Relaxed surfaces of FeNi3 (Pm-3m)

Miller indices refer to the conventional cell with roughly a = 3.5 Å. A slab's termination, or an adsorbate's site, needn't be the most stable one. Unless it was free, the lattice is the bulk crystal's, which may come from another functional.

A (111) slab (5 Fe and 15 Ni atoms, net moment 26.5 μB), relaxed in r2SCAN:
20
Lattice="4.9699 0 0 2.4849 4.304 0 0 0 22.2557" pbc="T T F"
Ni 1.251 0.722 7.114
Ni 3.719 0.722 7.114
Ni 2.485 2.859 7.114
Fe 4.97 2.869 7.095
Fe 2.485 1.435 9.07
Ni 4.97 1.436 9.105
Ni 3.729 3.586 9.105
Ni 6.211 3.586 9.105
Fe 0 0 11.128
Ni 2.485 0 11.128
Ni 1.242 2.152 11.128
Ni 3.727 2.152 11.128
Ni 1.244 0.718 13.151
Ni 3.726 0.718 13.151
Ni 2.485 2.868 13.151
Fe 4.97 2.869 13.186
Ni 4.97 1.445 15.142
Ni 3.736 3.582 15.142
Ni 6.204 3.582 15.142
Fe 2.485 1.435 15.161

A (111) slab with H2O added as an adsorbate (15 Fe, 2 H, 45 Ni and 1 O atoms, net moment 80.2 μB), relaxed in r2SCAN with the first 36 atoms held:
63
Lattice="7.4548 4.304 0 0 8.608 0 0 0 22.2557" pbc="T T F"
Fe 0 2.869 5.845
Fe 4.97 2.869 5.845
Fe 2.485 7.173 5.845
Ni 1.251 0.722 5.864
Ni 2.485 2.859 5.864
Ni 1.234 5.026 5.864
Ni 3.736 5.026 5.864
Ni 6.204 5.026 5.864
Ni 0 7.163 5.864
Ni 4.97 7.163 5.864
Ni 3.719 9.33 5.864
Ni 6.221 9.33 5.864
Fe 2.485 1.435 7.82
Fe 0 5.739 7.82
Fe 4.97 5.739 7.82
Ni 0 1.436 7.855
Ni 1.241 3.586 7.855
Ni 3.729 3.586 7.855
Ni 6.211 3.586 7.855
Ni 2.485 5.74 7.855
Ni 1.244 7.89 7.855
Ni 3.726 7.89 7.855
Ni 6.214 7.89 7.855
Ni 4.97 10.044 7.855
Fe 0 0 9.878
Ni 1.242 2.152 9.878
Ni 3.727 2.152 9.878
Ni 0 4.304 9.878
Fe 2.485 4.304 9.878
Ni 4.97 4.304 9.878
Ni 1.242 6.456 9.878
Ni 3.727 6.456 9.878
Ni 6.212 6.456 9.878
Ni 2.485 8.608 9.878
Fe 4.97 8.608 9.878
Ni 6.212 10.76 9.878
Ni 1.254 0.724 11.915
Fe 0.002 2.869 11.921
Ni 2.485 2.856 11.919
Fe 4.968 2.869 11.927
Ni 1.243 5.024 11.895
Ni 3.728 5.023 11.897
Ni 6.211 5.02 11.894
Fe 2.486 7.175 11.921
Ni 4.972 7.173 11.896
Ni 3.716 9.332 11.919
Ni 6.213 9.325 11.898
Ni 7.453 11.477 11.893
Ni 1.221 3.591 13.876
Ni 3.745 3.591 13.881
Ni 6.207 3.584 13.884
Fe 0.002 5.741 13.912
Ni 2.485 5.749 13.887
Fe 4.972 5.739 13.912
Ni 7.44 5.756 13.872
Ni 1.25 7.869 13.872
Ni 3.72 7.87 13.877
Ni 6.222 7.886 13.887
Ni 4.982 10.057 13.882
Fe 2.486 1.437 14.039
O 2.366 1.374 16.219
H 1.547 1.843 16.437
H 2.199 9.052 16.429

A (111) slab with H2O added as an adsorbate (15 Fe, 2 H, 45 Ni and 1 O atoms, net moment 80.3 μB), relaxed in r2SCAN with the first 36 atoms held:
63
Lattice="7.4548 4.304 0 0 8.608 0 0 0 22.2557" pbc="T T F"
Fe 0 2.869 5.845
Fe 4.97 2.869 5.845
Fe 2.485 7.173 5.845
Ni 1.251 0.722 5.864
Ni 2.485 2.859 5.864
Ni 1.234 5.026 5.864
Ni 3.736 5.026 5.864
Ni 6.204 5.026 5.864
Ni 0 7.163 5.864
Ni 4.97 7.163 5.864
Ni 3.719 9.33 5.864
Ni 6.221 9.33 5.864
Fe 2.485 1.435 7.82
Fe 0 5.739 7.82
Fe 4.97 5.739 7.82
Ni 0 1.436 7.855
Ni 1.241 3.586 7.855
Ni 3.729 3.586 7.855
Ni 6.211 3.586 7.855
Ni 2.485 5.74 7.855
Ni 1.244 7.89 7.855
Ni 3.726 7.89 7.855
Ni 6.214 7.89 7.855
Ni 4.97 10.044 7.855
Fe 0 0 9.878
Ni 1.242 2.152 9.878
Ni 3.727 2.152 9.878
Ni 0 4.304 9.878
Fe 2.485 4.304 9.878
Ni 4.97 4.304 9.878
Ni 1.242 6.456 9.878
Ni 3.727 6.456 9.878
Ni 6.212 6.456 9.878
Ni 2.485 8.608 9.878
Fe 4.97 8.608 9.878
Ni 6.212 10.76 9.878
Ni 1.238 0.715 11.898
Fe -0.001 2.872 11.926
Ni 2.484 2.867 11.891
Ni 1.241 5.027 11.899
Ni 3.729 5.021 11.891
Ni 6.209 5.01 11.921
Fe 2.486 7.171 11.928
Ni 4.974 7.171 11.895
Ni 3.725 9.326 11.895
Ni 6.214 9.328 11.9
Ni 7.443 11.478 11.926
Fe 4.978 2.875 11.956
Fe 2.482 1.439 13.908
Ni 0.012 1.466 13.879
Ni 1.237 3.587 13.89
Ni 3.712 3.58 13.874
Fe 0.008 5.72 13.903
Ni 2.486 5.751 13.893
Fe 4.954 5.752 13.886
Ni 1.278 7.889 13.881
Ni 3.727 7.887 13.888
Ni 6.222 7.883 13.893
Ni 4.954 10.037 13.877
Ni 6.241 12.207 14.011
O 6.223 12.166 16.134
H 5.28 3.533 16.353
H 6.542 4.426 16.417

A (111) slab with NH3 added as an adsorbate (15 Fe, 3 H, 1 N and 45 Ni atoms, net moment 80.1 μB), relaxed in r2SCAN with the first 36 atoms held:
64
Lattice="7.4548 4.304 0 0 8.608 0 0 0 22.2557" pbc="T T F"
Fe 0 2.869 5.845
Fe 4.97 2.869 5.845
Fe 2.485 7.173 5.845
Ni 1.251 0.722 5.864
Ni 2.485 2.859 5.864
Ni 1.234 5.026 5.864
Ni 3.736 5.026 5.864
Ni 6.204 5.026 5.864
Ni 0 7.163 5.864
Ni 4.97 7.163 5.864
Ni 3.719 9.33 5.864
Ni 6.221 9.33 5.864
Fe 2.485 1.435 7.82
Fe 0 5.739 7.82
Fe 4.97 5.739 7.82
Ni 0 1.436 7.855
Ni 1.241 3.586 7.855
Ni 3.729 3.586 7.855
Ni 6.211 3.586 7.855
Ni 2.485 5.74 7.855
Ni 1.244 7.89 7.855
Ni 3.726 7.89 7.855
Ni 6.214 7.89 7.855
Ni 4.97 10.044 7.855
Fe 0 0 9.878
Ni 1.242 2.152 9.878
Ni 3.727 2.152 9.878
Ni 0 4.304 9.878
Fe 2.485 4.304 9.878
Ni 4.97 4.304 9.878
Ni 1.242 6.456 9.878
Ni 3.727 6.456 9.878
Ni 6.212 6.456 9.878
Ni 2.485 8.608 9.878
Fe 4.97 8.608 9.878
Ni 6.212 10.76 9.878
Ni 2.483 2.869 11.896
Fe 4.97 2.872 11.921
Ni 1.241 5.02 11.895
Ni 3.741 5.029 11.919
Ni 6.199 5.029 11.919
Ni 0.002 7.173 11.895
Fe 2.487 7.172 11.921
Ni 4.97 7.158 11.919
Fe 7.453 7.172 11.921
Ni 1.244 9.324 11.896
Ni 3.728 9.327 11.896
Ni 6.212 9.327 11.895
Fe 2.485 1.435 13.913
Ni 0.015 1.452 13.875
Ni 1.236 3.583 13.886
Ni 3.735 3.565 13.875
Fe 0 5.739 13.913
Ni 2.469 5.756 13.874
Ni 1.249 7.887 13.886
Ni 3.704 7.895 13.875
Ni 6.235 7.895 13.874
Ni 4.97 10.051 13.886
Ni 6.205 12.172 13.874
Fe 4.97 5.739 14.07
N 4.969 5.739 16.201
H 5.775 5.234 16.554
H 4.129 5.293 16.553
H 5.003 6.689 16.554

A (111) slab with NH3 added as an adsorbate (15 Fe, 3 H, 1 N and 45 Ni atoms, net moment 80.3 μB), relaxed in r2SCAN with the first 36 atoms held:
64
Lattice="7.4548 4.304 0 0 8.608 0 0 0 22.2557" pbc="T T F"
Fe 0 2.869 5.845
Fe 4.97 2.869 5.845
Fe 2.485 7.173 5.845
Ni 1.251 0.722 5.864
Ni 2.485 2.859 5.864
Ni 1.234 5.026 5.864
Ni 3.736 5.026 5.864
Ni 6.204 5.026 5.864
Ni 0 7.163 5.864
Ni 4.97 7.163 5.864
Ni 3.719 9.33 5.864
Ni 6.221 9.33 5.864
Fe 2.485 1.435 7.82
Fe 0 5.739 7.82
Fe 4.97 5.739 7.82
Ni 0 1.436 7.855
Ni 1.241 3.586 7.855
Ni 3.729 3.586 7.855
Ni 6.211 3.586 7.855
Ni 2.485 5.74 7.855
Ni 1.244 7.89 7.855
Ni 3.726 7.89 7.855
Ni 6.214 7.89 7.855
Ni 4.97 10.044 7.855
Fe 0 0 9.878
Ni 1.242 2.152 9.878
Ni 3.727 2.152 9.878
Ni 0 4.304 9.878
Fe 2.485 4.304 9.878
Ni 4.97 4.304 9.878
Ni 1.242 6.456 9.878
Ni 3.727 6.456 9.878
Ni 6.212 6.456 9.878
Ni 2.485 8.608 9.878
Fe 4.97 8.608 9.878
Ni 6.212 10.76 9.878
Fe 0.001 2.871 11.928
Ni 2.48 2.867 11.895
Ni 1.243 5.023 11.894
Ni 3.73 5.022 11.894
Ni 6.219 5.018 11.898
Ni 0.016 7.177 11.926
Ni 4.97 7.171 11.894
Ni 1.247 9.309 11.926
Ni 3.726 9.324 11.894
Ni 6.211 9.331 11.895
Fe 4.969 11.475 11.928
Fe 2.473 7.18 11.962
Fe 2.499 1.451 13.881
Ni 1.232 3.58 13.896
Ni 3.728 3.582 13.892
Ni 6.175 3.583 13.881
Ni 2.5 5.728 13.876
Fe 4.971 5.738 13.905
Ni 7.439 5.772 13.882
Ni 3.743 7.882 13.877
Ni 6.216 7.892 13.892
Fe 7.448 10.022 13.881
Ni 4.97 10.055 13.895
Ni 1.21 7.909 14.067
N 1.217 7.897 16.1
H 2.026 7.386 16.44
H 0.38 7.453 16.465
H 1.253 8.841 16.474
